Relaxed structures: amorphous Si62B38 oxynitride with 42% N

A learned potential made each cell by melting and quenching, and DFT then relaxed it at 0 K.

A cell of the glass, with its volume free (B16N26O35Si25), relaxed in r2SCAN+rVV10:
102
Lattice="11.2121 0 0 0 11.2121 0 0 0 11.2121" pbc="T T T"
N 8.897 1.616 0.246
N 2.543 3.96 0.242
Si 0.387 7.334 0.203
B 5.993 2.664 0.254
N 4.55 2.855 0.34
O 5.21 8.71 0.312
Si 10.154 2.769 0.419
B 1.552 4.876 0.431
Si 0.893 0.761 0.455
N 10.029 7.898 0.517
N 0.658 5.756 0.651
Si 9.193 9.386 0.741
B 8.762 7.27 0.765
N 8.298 5.948 0.868
B 3.771 3.878 1.046
O 1.447 8.325 0.998
N 7.832 8.4 1.021
O 0.231 2.084 1.124
O 6.632 1.888 1.205
B 7.968 1.655 1.385
O 9.694 3.918 1.426
B 8.591 4.675 1.495
O 1.25 10.848 1.535
B 7.064 5.744 1.604
Si 6.281 8.333 1.566
N 5.999 6.656 1.834
N 9.764 10.366 1.944
N 7.316 4.431 2.176
Si 1.46 9.391 2.21
N 4.049 4.58 2.275
B 9.25 0.218 2.431
N 8.542 1.353 2.75
N 5.744 9.34 2.796
Si 4.856 5.987 2.879
N 2.795 9.47 3.332
B 4.433 3.934 3.527
O 0.448 8.958 3.463
B 6.988 4.137 3.603
O 4.167 7.23 3.625
Si 4.315 8.862 3.699
O 3.916 2.806 4.034
B 6.082 10.139 3.98
O 6.805 2.78 4.053
N 5.494 4.864 4.067
O 6.93 11.174 4.143
Si 7.627 1.434 4.296
N 7.68 5.086 4.63
Si 1.627 9.087 4.6
O 9.526 3.498 4.875
N 5.122 9.705 5.001
B 8.969 4.816 5.113
B 6.408 5.321 5.212
O 2.1 7.765 5.384
O 1.317 10.439 5.49
Si 3.992 2.369 5.614
O 4.976 1.084 5.733
O 8.183 1.393 5.867
B 9.973 3.747 6.167
N 9.867 5.218 6.18
N 2.506 1.864 6.261
Si 4.942 10.769 6.32
O 4.465 3.643 6.431
O 6.039 5.725 6.426
Si 2.061 0.204 6.539
B 2.582 7.238 6.644
N 3.404 6.166 6.854
Si 4.631 5.137 7.109
N 3.452 10.525 7.125
N 10.003 2.859 7.307
B 10.261 5.982 7.328
O 10.678 7.277 7.314
Si 8.517 2.021 7.356
O 6.214 10.662 7.362
N 2.053 8.125 7.741
O 7.458 3.232 7.767
N 1.118 0.737 7.885
Si 1.969 2.25 7.872
O 1.104 3.577 8.199
Si 0.456 8.075 8.337
Si 2.996 9.368 8.313
O 11.045 9.597 8.405
O 10.373 5.297 8.527
Si 6.661 0.375 8.616
Si 10.754 3.733 8.603
O 5.238 4.534 8.579
N 8.354 0.821 8.668
O 5.697 1.685 8.657
Si 6.212 3.262 8.824
O 3.155 2.441 8.998
O 4.417 8.869 9.012
Si 0.692 10.814 9.054
O 2.135 10.11 9.505
O 0.585 7.49 9.82
O 6.197 10.705 9.964
O 10.481 3.228 10.103
Si 9.269 0.488 10.195
Si 5.29 9.443 10.166
N 11.048 0.342 10.324
O 6.677 3.233 10.409
Si 3.128 2.552 10.611
O 8.782 10.213 10.594
O 2.33 1.223 11.067

A cell of the glass, with its volume free (B15N25O35Si25), relaxed in r2SCAN+rVV10:
100
Lattice="10.7631 0 0 0 10.7631 0 0 0 10.7631" pbc="T T T"
N 7.553 3.137 0.214
O 9.185 9.741 0.235
N 2.515 7.389 0.332
Si 1.603 8.816 0.722
B 7.298 4.505 0.762
Si 3.86 8.272 1.002
O 2.545 2.543 1.218
Si 2.261 4.135 1.262
B 8.338 3.128 1.432
O 2.862 9.47 1.542
O 3.644 4.853 1.736
O 0.324 8.652 1.68
Si 9.639 9.347 1.715
N 9.498 2.424 1.982
N 7.635 4.276 2.139
N 4.715 7.437 2.216
O 8.719 8.127 2.327
N 0.978 4.389 2.43
N 9.43 10.668 2.742
B 9.085 1.3 2.798
Si 3.908 6.029 2.788
Si 10.536 3.327 3.092
B 1.196 5.508 3.304
B 5.35 8.195 3.309
N 2.36 6.413 3.389
B 7.885 4.152 3.545
Si 8.138 8.032 3.809
N 4.874 9.438 3.758
O 4.87 5.411 3.911
B 8.573 10.628 3.924
N 8.234 1.277 4.039
N 9.288 4.163 3.971
N 6.503 7.588 3.977
O 0.553 2.273 4.116
N 0.356 5.921 4.417
N 6.909 3.755 4.597
O 8.223 9.501 4.555
Si 1.59 7.009 4.79
O 1 8.534 4.844
B 4.489 9.925 4.871
Si 9.64 5.472 5.038
N 8.578 6.812 4.996
Si 5.512 4.615 5.125
Si 7.488 2.216 5.269
Si 6.939 6.959 5.481
Si 0.988 1.811 5.632
O 4.516 3.505 5.64
O 0.918 0.189 5.758
O 4.037 10.334 6.018
O 6.462 1.225 6.093
O 2.361 6.537 6.145
O 2.442 2.262 6.157
Si 0.593 9.412 6.159
N 5.847 5.93 6.299
O 8.513 2.588 6.47
O 0.054 2.654 6.636
B 9.651 3.315 6.561
N 9.59 4.795 6.613
O 9.817 9.35 6.733
O 6.905 8.071 6.798
Si 3.674 2.968 6.89
O 1.314 8.529 7.335
Si 5.482 7.19 7.503
Si 2.415 7.361 7.545
N 4.019 8.05 7.528
Si 4.016 9.797 7.6
Si 5.996 1.111 7.663
O 4.582 1.91 7.701
O 3.6 4.239 7.931
B 9.131 5.212 7.867
B 9.689 9.881 8.02
O 2.663 10.328 8.206
Si 7.837 7.905 8.299
O 10.649 0.003 8.434
N 5.446 10.37 8.35
N 8.795 6.504 8.506
O 7.209 1.653 8.633
O 6.157 3.916 8.684
N 8.484 9.424 8.741
O 2.073 6.491 8.844
N 8.748 4.287 8.952
N 6.349 7.311 8.973
Si 1.399 0.117 9.158
Si 4.642 4.217 9.199
Si 7.492 3.137 9.263
B 8.276 5.546 9.539
N 1.9 1.582 9.632
O 4.843 5.711 9.876
B 6.13 6.273 9.935
B 8.168 9.89 10.118
Si 5.388 10.344 10.111
B 2.197 6.271 10.213
O 1.175 9.65 10.209
O 4.181 3.163 10.264
Si 3.193 1.878 10.587
N 7.275 5.683 10.616
O 6.967 10.359 10.565
O 4.426 0.726 10.725
O 1.911 4.995 10.65
O 4.852 8.908 10.652

A cell of the glass, with its volume free (B16N26O35Si25), relaxed in r2SCAN+rVV10:
102
Lattice="10.8322 0 0 0 10.8322 0 0 0 10.8322" pbc="T T T"
Si 10.658 5.989 0.13
N 1.515 10.666 0.063
Si 3.12 5.234 0.159
B 5.078 2.811 0.386
Si 0.647 1.215 0.502
N 3.763 3.571 0.546
N 1.471 5.744 0.483
O 9.266 5.128 0.619
O 10.106 7.467 0.707
Si 3.148 10.541 0.676
O 1.556 2.533 0.787
Si 7.837 5.904 0.75
O 5.934 8.443 0.836
B 2.915 2.461 0.904
N 3.721 6.651 0.943
Si 2.202 7.527 0.952
O 3.471 1.232 1.299
O 6.028 2.808 1.376
N 3.282 9.064 1.495
Si 4.565 7.969 1.606
B 9.305 8.032 1.692
O 10.648 0.9 1.83
N 6.581 5.41 1.782
O 8.045 7.232 1.845
O 1.369 7.475 2.376
Si 6.269 3.924 2.519
N 9.433 9.139 2.465
Si 6.668 6.737 2.912
N 5.167 7.512 3.198
O 0.83 4.705 3.278
Si 10.768 0.87 3.428
O 4.983 4.152 3.448
O 7.573 3.675 3.491
Si 1.379 6.27 3.459
B 1.304 3.478 3.716
Si 8.695 9.852 3.699
O 0.562 2.317 3.837
N 9.202 0.64 4.023
N 3.048 6.147 3.951
O 2.601 3.414 4.134
B 3.945 7.331 4.139
N 0.823 10.231 4.051
B 2.174 10.474 4.075
O 7.18 9.702 4.204
N 3.429 10.733 4.203
Si 3.694 4.602 4.29
O 7.443 6.27 4.253
N 0.202 6.977 4.507
Si 7.903 4.747 4.703
Si 0.325 8.691 4.925
B 4.128 9.776 4.939
B 8.567 1.42 5.027
N 3.584 8.359 5.077
N 9.535 4.846 5.249
O 9.497 9.034 5.166
B 10.382 6.066 5.478
N 7.324 1.062 5.726
O 5.18 10.073 5.747
Si 6.736 10.308 5.684
O 4.169 4.716 5.819
N 9.027 2.469 5.923
O 6.846 4.334 5.871
B 9.686 3.702 6.195
N 1.091 8.795 6.471
B 8.922 8.957 6.467
Si 2.756 8.357 6.619
B 7.881 1.967 6.715
Si 5.472 4.525 6.706
O 10.66 6.34 6.781
N 7.609 9.376 6.824
O 3.119 6.987 7.412
O 10.223 3.912 7.456
O 5.191 3.215 7.616
O 3.344 9.547 7.571
N 9.692 8.797 7.652
B 0.273 9.058 7.673
N 5.692 5.861 7.757
O 8.368 5.69 7.898
O 7.53 2.312 7.957
Si 9.965 5.453 7.953
O 5.563 0.069 8.411
Si 8.341 9.671 8.397
Si 4.305 6.603 8.464
N 8.891 0.335 8.75
Si 4.468 9.655 8.712
Si 6.248 2.821 8.78
Si 7.035 5.593 8.791
O 0.782 9.682 8.776
N 5.014 8.074 9.1
O 10.556 5.902 9.346
B 9.658 1.055 9.446
O 6.851 4.143 9.525
O 3.653 5.49 9.451
B 5.062 0.688 9.607
O 7.499 9.138 9.662
N 5.442 1.991 10.021
B 1.255 9.516 10.036
N 4.137 10.563 10.128
O 10.441 1.773 10.188
N 7.174 6.577 10.16
Si 6.384 8.082 10.151
O 1.635 8.253 10.401
